Relaxed structures: Ir3Si7

One point defect at a time was put into Ir3Si7: Si vacancy (next to 4 Ir); Si vacancy (next to 3 Ir and 1 Si); Ir vacancy. The perfect cell has 40 atoms. Its lattice was held, and the atoms relaxed.

Ir3Si7 (Im-3m), relaxed in r2SCAN:
{"group": "Im-3m", "cell": {"a": 8.39}, "sites": [["Ir", "12e", 0, 0, 0.3385], ["Si", "12d", 0, 0.25, 0.5], ["Si", "16f", 0.1684, 0.1684, 0.1684]]}

Ir3Si7 (Im-3m), relaxed in PBEsol:
{"group": "Im-3m", "cell": {"a": 8.368}, "sites": [["Ir", "12e", 0, 0, 0.3387], ["Si", "12d", 0, 0.25, 0.5], ["Si", "16f", 0.1686, 0.1686, 0.1686]]}

Ir3Si7 (Im-3m), relaxed in r2SCAN+D3(BJ):
{"group": "Im-3m", "cell": {"a": 8.355}, "sites": [["Ir", "12e", 0, 0, 0.3385], ["Si", "12d", 0, 0.25, 0.5], ["Si", "16f", 0.1684, 0.1684, 0.1684]]}

A neutral Si vacancy (next to 4 Ir) in Ir3Si7 (Im-3m), 40-atom cell, relaxed in r2SCAN:
{"group": "P-4m2", "cell": {"a": 8.39, "c": 8.39}, "sites": [["Ir", "2g", 0, 0.5, 0.5951], ["Ir", "2g", 0, 0.5, 0.9177], ["Ir", "4j", 0, 0.1615, 0.2497], ["Ir", "4k", 0.3368, 0.5, 0.2595], ["Si", "1a", 0, 0, 0], ["Si", "1c", 0.5, 0.5, 0.5], ["Si", "1d", 0, 0, 0.5], ["Si", "4j", 0, 0.2515, 0.7528], ["Si", "4k", 0.2582, 0.5, 0.766], ["Si", "8l", 0.1663, 0.3334, 0.4211], ["Si", "8l", 0.1724, 0.3356, 0.0876]]}

A neutral Si vacancy (next to 4 Ir) in Ir3Si7 (Im-3m), 40-atom cell, relaxed in PBEsol:
{"group": "P-4m2", "cell": {"a": 8.368, "c": 8.368}, "sites": [["Ir", "2g", 0, 0.5, 0.5952], ["Ir", "2g", 0, 0.5, 0.9173], ["Ir", "4j", 0, 0.1613, 0.2499], ["Ir", "4k", 0.3371, 0.5, 0.2584], ["Si", "1a", 0, 0, 0], ["Si", "1c", 0.5, 0.5, 0.5], ["Si", "1d", 0, 0, 0.5], ["Si", "4j", 0, 0.2513, 0.7528], ["Si", "4k", 0.2577, 0.5, 0.7655], ["Si", "8l", 0.1667, 0.3333, 0.4212], ["Si", "8l", 0.1723, 0.335, 0.0872]]}

A neutral Si vacancy (next to 4 Ir) in Ir3Si7 (Im-3m), 40-atom cell, relaxed in r2SCAN+D3(BJ):
{"group": "P-4m2", "cell": {"a": 8.355, "c": 8.355}, "sites": [["Ir", "2g", 0, 0.5, 0.595], ["Ir", "2g", 0, 0.5, 0.9178], ["Ir", "4j", 0, 0.1616, 0.2498], ["Ir", "4k", 0.3371, 0.5, 0.259], ["Si", "1a", 0, 0, 0], ["Si", "1c", 0.5, 0.5, 0.5], ["Si", "1d", 0, 0, 0.5], ["Si", "4j", 0, 0.2514, 0.7527], ["Si", "4k", 0.2579, 0.5, 0.7664], ["Si", "8l", 0.1664, 0.3334, 0.4211], ["Si", "8l", 0.1725, 0.3354, 0.0874]]}

A neutral Si vacancy (next to 3 Ir and 1 Si) in Ir3Si7 (Im-3m), 40-atom cell, relaxed in r2SCAN:
{"group": "R3m", "cell": {"a": 11.865, "c": 14.531}, "sites": [["Ir", "9b", 0.1096, 0.5548, 0.5549], ["Ir", "9b", 0.1102, 0.5551, 0.054], ["Ir", "9b", 0.2155, 0.431, 0.7761], ["Ir", "9b", 0.2194, 0.4387, 0.2786], ["Si", "3a", 0, 0, 0.3602], ["Si", "3a", 0, 0, 0.6658], ["Si", "3a", 0, 0, 0.833], ["Si", "9b", 0.1039, 0.2077, 0.0591], ["Si", "9b", 0.1092, 0.5546, 0.2231], ["Si", "9b", 0.2152, 0.4305, 0.1095], ["Si", "9b", 0.2218, 0.4436, 0.6106], ["Si", "18c", 0.0844, 0.4164, 0.4158], ["Si", "18c", 0.091, 0.4233, 0.9133]]}

A neutral Si vacancy (next to 3 Ir and 1 Si) in Ir3Si7 (Im-3m), 40-atom cell, relaxed in PBEsol:
{"group": "R3m", "cell": {"a": 11.834, "c": 14.494}, "sites": [["Ir", "9b", 0.1096, 0.5548, 0.5552], ["Ir", "9b", 0.1096, 0.5548, 0.0537], ["Ir", "9b", 0.2155, 0.4311, 0.7767], ["Ir", "9b", 0.2194, 0.4389, 0.2785], ["Si", "3a", 0, 0, 0.3559], ["Si", "3a", 0, 0, 0.6662], ["Si", "3a", 0, 0, 0.8328], ["Si", "9b", 0.1036, 0.2072, 0.0596], ["Si", "9b", 0.1095, 0.5547, 0.2227], ["Si", "9b", 0.2152, 0.4304, 0.1089], ["Si", "9b", 0.2214, 0.4428, 0.6108], ["Si", "18c", 0.0848, 0.4168, 0.416], ["Si", "18c", 0.0896, 0.422, 0.9137]]}

A neutral Si vacancy (next to 3 Ir and 1 Si) in Ir3Si7 (Im-3m), 40-atom cell, relaxed in r2SCAN+D3(BJ):
{"group": "R3m", "cell": {"a": 11.816, "c": 14.471}, "sites": [["Ir", "9b", 0.1095, 0.5547, 0.5548], ["Ir", "9b", 0.1101, 0.5551, 0.054], ["Ir", "9b", 0.2157, 0.4314, 0.7762], ["Ir", "9b", 0.2194, 0.4387, 0.2786], ["Si", "3a", 0, 0, 0.3592], ["Si", "3a", 0, 0, 0.666], ["Si", "3a", 0, 0, 0.8326], ["Si", "9b", 0.104, 0.2079, 0.059], ["Si", "9b", 0.1092, 0.5546, 0.2232], ["Si", "9b", 0.2153, 0.4305, 0.1095], ["Si", "9b", 0.2218, 0.4435, 0.6107], ["Si", "18c", 0.0845, 0.4165, 0.4159], ["Si", "18c", 0.0912, 0.4236, 0.9134]]}

A neutral Ir vacancy in Ir3Si7 (Im-3m), 40-atom cell, relaxed in r2SCAN:
{"group": "P4mm", "cell": {"a": 8.39, "c": 8.39}, "sites": [["Ir", "1a", 0, 0, 0.643], ["Ir", "1b", 0.5, 0.5, 0.1661], ["Ir", "1b", 0.5, 0.5, 0.8408], ["Ir", "4e", 0, 0.3354, 0.0029], ["Ir", "4f", 0.1612, 0.5, 0.5017], ["Si", "2c", 0, 0.5, 0.2509], ["Si", "2c", 0, 0.5, 0.7513], ["Si", "4d", 0.1608, 0.1608, 0.1853], ["Si", "4d", 0.1654, 0.1654, 0.8274], ["Si", "4d", 0.331, 0.331, 0.6685], ["Si", "4d", 0.3315, 0.3315, 0.3389], ["Si", "4e", 0, 0.2404, 0.4732], ["Si", "4f", 0.2484, 0.5, 0.0038]]}

A neutral Ir vacancy in Ir3Si7 (Im-3m), 40-atom cell, relaxed in PBEsol:
{"group": "P4mm", "cell": {"a": 8.368, "c": 8.368}, "sites": [["Ir", "1a", 0, 0, 0.6435], ["Ir", "1b", 0.5, 0.5, 0.1655], ["Ir", "1b", 0.5, 0.5, 0.8411], ["Ir", "4e", 0, 0.3356, 0.003], ["Ir", "4f", 0.1609, 0.5, 0.5018], ["Si", "2c", 0, 0.5, 0.2509], ["Si", "2c", 0, 0.5, 0.7513], ["Si", "4d", 0.1602, 0.1602, 0.1849], ["Si", "4d", 0.1658, 0.1658, 0.8275], ["Si", "4d", 0.3309, 0.3309, 0.6686], ["Si", "4d", 0.3311, 0.3311, 0.338], ["Si", "4e", 0, 0.2408, 0.4743], ["Si", "4f", 0.2483, 0.5, 0.0035]]}

A neutral Ir vacancy in Ir3Si7 (Im-3m), 40-atom cell, relaxed in r2SCAN+D3(BJ):
{"group": "P4mm", "cell": {"a": 8.355, "c": 8.355}, "sites": [["Ir", "1a", 0, 0, 0.6425], ["Ir", "1b", 0.5, 0.5, 0.1662], ["Ir", "1b", 0.5, 0.5, 0.8409], ["Ir", "4e", 0, 0.3352, 0.003], ["Ir", "4f", 0.1611, 0.5, 0.5018], ["Si", "2c", 0, 0.5, 0.2509], ["Si", "2c", 0, 0.5, 0.7515], ["Si", "4d", 0.1599, 0.1599, 0.1862], ["Si", "4d", 0.1654, 0.1654, 0.8273], ["Si", "4d", 0.331, 0.331, 0.6686], ["Si", "4d", 0.3312, 0.3312, 0.3387], ["Si", "4e", 0, 0.2399, 0.4722], ["Si", "4f", 0.2483, 0.5, 0.0039]]}
